Crystal record: Lu3AgO6 (P-1)

Lu3AgO6 was derived from Lu3CuO6 (P-1; itself a constructed crystal) by replacing Cu by Ag.

Method
HSE06: hybrid DFT, gave the structure
r2SCAN: meta-GGA DFT, relaxed for itself
SevenNet-l3i5: machine-learned potential, relaxed for itself
r2SCAN+rVV10: meta-GGA DFT, relaxed for itself

Computing times, on virtual CPUs of a shared AMD EPYC server
Method | k-points | One run
HSE06 | 6×4×3 | 72 s on 2 CPUs
r2SCAN | 7×5×4 | 88 s on 1 CPU
r2SCAN+rVV10 | 7×5×4 | 46 s on 1 CPU
HSE12 | 5×3×3 | 89 s on 1 CPU
SevenNet-l3i5 | n/a | under 1 s on 1 CPU
One run is the wall time to compute the 10-atom cell from scratch, at fixed geometry with those k-points, plus any analysis of its bands, orbitals and charges, which differs between methods. Semilocal runs correct the energies, forces and stresses of HSE06 and HSE12 for a coarse k-mesh, and a single run's time leaves them out.

Properties
Property | HSE06 | r2SCAN | SevenNet-l3i5 | r2SCAN+rVV10
Band gap (eV) | 2.37 | 1.00 | n/a | 1.01
Formation energy (eV/atom) | −2.726 | −2.938 | −2.752 | −3.000
Volume per atom (Å³) | 12.86 | 12.78 | 13.06 | 12.65
Bulk modulus (GPa) | n/a | n/a | 146 | n/a
Harmonic-mean electron mass (m_e) | n/a | 1.293 | n/a | 1.318
Shear modulus (GPa) | n/a | n/a | 62 | n/a

In HSE06 the gap is indirect. The hybrid HSE12 in a DFT program disagrees on the shear modulus, giving 78 GPa.

Stability
At 0 K, HSE06 finds no imaginary vibration at the zone centre.

Structure
{"space_group": "P-1 (No. 2)", "abc_angstrom": [3.471, 5.453, 6.962], "angles": [89.48, 77.43, 88.69], "sites": [["O", "2i", 0.126, 0.1961, 0.7147], ["O", "2i", 0.1677, 0.6814, 0.6027], ["O", "2i", 0.4747, 0.2569, 0.0329], ["Ag", "1b", 0, 0, 0.5], ["Lu", "1a", 0, 0, 0], ["Lu", "2i", 0.3872, 0.5322, 0.2637]]}

Ag has 4 O at 1.98 to 2.00 Å.